Relaxed structures: P63/mmc Ti3Al(20-21) on P-4m2 HgCdTe2(100) [zincblende (110)]

2 cells of Ti3Al(20-21) on 4 of HgCdTe2(100), with [11-2-6] along [021]; the film is strained by +4.8% and −4.3% in the plane and +0.2% along its normal. The learned potential PET-MAD placed the film on the substrate, for up to three pairs of terminations. DFT then relaxed up to 6 Å on each side of the interface, with the rest of the substrate held and the rest of the film rigid, and the same atoms of each slab alone.

The strained slab of P63/mmc Ti3Al(20-21) alone (24 Al and 72 Ti atoms), relaxed in r2SCAN+rVV10:
96
Lattice="9.2178 6.5552 0 -9.2178 6.5552 0 0 0 25.6" pbc="T T F"
Ti -1.861 3.135 7.215
Al 4.988 4.79 7.168
Ti 2.632 6.307 7.229
Ti -6.47 6.412 7.214
Al 0.379 8.067 7.168
Ti -1.977 9.585 7.229
Ti 0.4 1.327 7.303
Ti -4.21 4.606 7.303
Ti 3.113 2.594 7.484
Al 0.731 4.158 7.532
Ti -1.496 5.871 7.484
Al -3.878 7.436 7.532
Ti 5.25 7.543 7.54
Ti 0.641 10.821 7.54
Ti 7.596 5.767 7.552
Ti 2.987 9.045 7.552
Al -1.634 1.379 9.316
Ti 3.023 4.577 9.288
Al -6.243 4.656 9.315
Ti 0.8 6.274 9.302
Ti -1.586 7.855 9.288
Ti -3.809 9.551 9.302
Ti -3.987 2.954 9.412
Ti -8.596 6.231 9.413
Ti 5.777 5.787 9.64
Ti 1.168 9.064 9.64
Ti 1.012 2.413 9.702
Ti -1.233 4.143 9.68
Ti -3.597 5.69 9.702
Al 3.42 7.344 9.689
Ti -5.843 7.421 9.679
Al -1.189 10.622 9.689
Al 0.999 4.536 11.511
Ti 8.009 6.181 11.525
Ti 5.613 7.75 11.535
Al -3.61 7.813 11.511
Ti 3.4 9.459 11.525
Ti 1.004 11.027 11.535
Ti 3.282 2.841 11.57
Ti -1.327 6.119 11.57
Ti -0.822 2.384 11.845
Ti -5.431 5.662 11.845
Al -3.151 3.967 11.894
Ti 3.66 5.595 11.876
Al -7.759 7.245 11.894
Ti 1.442 7.3 11.879
Ti -0.949 8.872 11.876
Ti -3.167 10.578 11.879
Ti 1.43 2.78 13.714
Ti -0.937 4.387 13.712
Ti -3.179 6.058 13.714
Ti -5.545 7.665 13.712
Al 3.667 7.707 13.713
Al -0.942 10.985 13.713
Ti 5.957 6.032 13.76
Ti 1.348 9.31 13.76
Ti 1.812 5.551 14.018
Ti -2.797 8.829 14.018
Ti -0.523 0.647 14.066
Ti -2.889 2.244 14.078
Ti -5.132 3.925 14.066
Al 4.101 3.872 14.062
Ti -7.498 5.522 14.078
Al -0.507 7.15 14.062
Ti -0.655 2.648 15.928
Al -2.931 4.348 15.892
Ti -5.264 5.926 15.928
Ti 4.089 5.954 15.907
Ti 1.736 7.536 15.917
Al -7.54 7.626 15.892
Ti -0.52 9.232 15.907
Ti -2.873 10.813 15.917
Ti 4.46 8.716 16.221
Ti -0.149 11.994 16.221
Ti 2.093 3.853 16.291
Ti -0.299 5.443 16.256
Al 6.753 7.038 16.269
Ti -2.515 7.131 16.291
Ti -4.908 8.721 16.256
Al 2.144 10.315 16.269
Ti -0.198 0.893 18.039
Ti -2.522 2.627 18.034
Ti -4.807 4.17 18.039
Ti -7.131 5.904 18.034
Al 4.413 4.199 18.072
Ti 2.088 5.776 18.102
Al -0.196 7.477 18.072
Ti -2.521 9.053 18.102
Ti 2.402 2.114 18.34
Ti -2.207 5.391 18.34
Ti 4.762 6.975 18.347
Ti 0.153 10.252 18.347
Al 0.088 3.682 18.379
Ti 7.036 5.254 18.351
Al -4.521 6.959 18.379
Ti 2.427 8.531 18.351

The interface (24 Al, 20 Cd, 20 Hg, 40 Te and 72 Ti atoms), relaxed in r2SCAN+rVV10:
176
Lattice="9.2178 6.5552 0 -9.2178 6.5552 0 0 0 48" pbc="T T F"
Te -2.307 4.779 6.801
Te 2.302 4.779 6.801
Te -2.307 11.334 6.801
Te 2.302 11.334 6.801
Hg -4.61 6.106 7.599
Hg -0.001 6.106 7.599
Hg 4.608 6.106 7.599
Hg -0.001 12.661 7.599
Cd -2.302 3.359 9.241
Cd 2.307 3.359 9.241
Cd -2.302 9.914 9.241
Cd 2.307 9.914 9.241
Te 0.002 1.704 9.343
Te -4.607 8.259 9.343
Te 0.002 8.259 9.343
Te 4.611 8.259 9.343
Hg 0 0 11.623
Te -2.304 4.909 11.623
Te 2.304 4.909 11.623
Hg -4.609 6.555 11.623
Hg 0 6.555 11.623
Hg 4.609 6.555 11.623
Te -2.304 11.464 11.623
Te 2.304 11.464 11.623
Te 0 1.646 13.927
Cd -2.304 3.278 13.927
Cd 2.304 3.278 13.927
Te -4.609 8.201 13.927
Te 0 8.201 13.927
Te 4.609 8.201 13.927
Cd -2.304 9.833 13.927
Cd 2.304 9.833 13.927
Hg 0 0 16.232
Te -2.304 4.909 16.232
Te 2.304 4.909 16.232
Hg -4.609 6.555 16.232
Hg 0 6.555 16.232
Hg 4.609 6.555 16.232
Te -2.304 11.464 16.232
Te 2.304 11.464 16.232
Te 0 1.646 18.536
Cd -2.304 3.278 18.536
Cd 2.304 3.278 18.536
Te -4.609 8.201 18.536
Te 0 8.201 18.536
Te 4.609 8.201 18.536
Cd -2.304 9.833 18.536
Cd 2.304 9.833 18.536
Hg 0 0 20.841
Te -2.304 4.909 20.841
Te 2.304 4.909 20.841
Hg -4.609 6.555 20.841
Hg 0 6.555 20.841
Hg 4.609 6.555 20.841
Te -2.304 11.464 20.841
Te 2.304 11.464 20.841
Te 0 1.646 23.145
Cd -2.304 3.278 23.145
Cd 2.304 3.278 23.145
Te -4.609 8.201 23.145
Te 0 8.201 23.145
Te 4.609 8.201 23.145
Cd -2.304 9.833 23.145
Cd 2.304 9.833 23.145
Hg -0.191 6.446 25.313
Hg 0.121 12.917 25.289
Te 2.237 4.92 25.43
Te 6.894 4.935 25.411
Hg 4.551 6.534 25.362
Hg -4.585 6.607 25.475
Te 2.4 11.321 25.504
Te -2.386 4.733 25.562
Te 0.45 1.374 27.814
Te -0.546 8.127 27.77
Cd 2.667 3.63 27.881
Cd 2.032 9.868 27.919
Cd -3.116 10.691 27.945
Cd -0.978 4.239 27.99
Te 4.725 7.902 27.955
Te -4.594 7.657 28.181
Ti -0.102 6.479 29.995
Ti 8.945 6.483 30.001
Ti -2.373 8.032 29.982
Al 6.639 8.299 30.02
Al 2.049 11.567 30.042
Ti 4.456 3.274 30.072
Ti 4.785 6.127 30.104
Ti -6.875 7.795 30.08
Ti 4.275 9.803 30.058
Ti 0.284 9.422 30.218
Ti 0.004 2.841 30.28
Ti 2.169 4.825 30.326
Ti -4.55 6.022 30.386
Ti -2.283 4.516 30.504
Al 2.413 7.644 30.464
Al -2.169 10.932 30.471
Ti 7.041 6.521 32.119
Al 0.024 4.866 32.198
Ti 4.697 8.069 32.151
Al -4.592 8.162 32.159
Ti 2.429 9.766 32.204
Ti 0.038 11.335 32.163
Ti 2.277 3.146 32.268
Ti -2.326 6.481 32.264
Ti -6.428 6.041 32.436
Al 0.469 1.02 32.457
Ti -1.802 2.714 32.48
Al -4.173 4.298 32.544
Ti 4.985 4.435 32.485
Ti 0.391 7.654 32.485
Ti -1.967 9.207 32.545
Ti 2.653 5.936 32.646
Al -1.97 11.325 34.34
Ti 0.434 3.115 34.373
Ti -1.955 4.702 34.363
Ti -4.186 6.419 34.359
Ti 4.926 6.36 34.436
Ti -6.587 7.961 34.397
Al 2.638 8.058 34.377
Ti 0.31 9.627 34.422
Al 3.099 4.185 34.747
Ti 0.802 5.894 34.701
Al -1.512 7.478 34.737
Ti 7.698 7.527 34.702
Ti 5.303 9.113 34.728
Ti -3.796 9.175 34.67
Ti 3.087 10.825 34.718
Ti 0.702 12.394 34.703
Al 0.696 1.384 36.559
Ti -1.623 2.987 36.606
Ti 5.31 4.619 36.558
Al -3.913 4.662 36.559
Ti -6.232 6.264 36.606
Ti 3.068 6.29 36.56
Ti 0.701 7.897 36.558
Ti -1.541 9.567 36.56
Ti 3.357 2.476 36.924
Ti 1.115 4.157 36.911
Ti -1.252 5.754 36.924
Ti 8.059 5.783 36.864
Ti -3.494 7.434 36.911
Al 5.739 7.382 36.908
Ti 3.45 9.061 36.864
Al 1.13 10.659 36.908
Al 3.316 4.58 38.737
Al -1.293 7.858 38.737
Ti -1.235 1.213 38.763
Ti -3.491 2.908 38.753
Ti -5.844 4.49 38.763
Ti -8.1 6.186 38.753
Ti 0.982 6.158 38.774
Ti -3.626 9.435 38.774
Ti 1.489 2.393 39.068
Al -0.827 3.992 39.115
Ti -3.12 5.67 39.068
Ti 5.947 5.675 39.102
Al -5.436 7.27 39.115
Ti 3.731 7.362 39.137
Ti 1.339 8.953 39.102
Ti -0.878 10.64 39.137
Ti 3.725 2.859 40.88
Ti 1.44 4.402 40.885
Ti 8.335 6.008 40.947
Ti -0.884 6.136 40.88
Ti -3.169 7.68 40.885
Al 6.051 7.709 40.917
Ti 3.726 9.285 40.947
Al 1.442 10.986 40.917
Ti -0.544 2.208 41.197
Ti -2.817 3.929 41.193
Ti -5.153 5.486 41.197
Ti 4.04 5.623 41.186
Ti -7.426 7.207 41.193
Al 1.726 7.191 41.225
Ti -0.569 8.901 41.186
Al -2.883 10.469 41.225
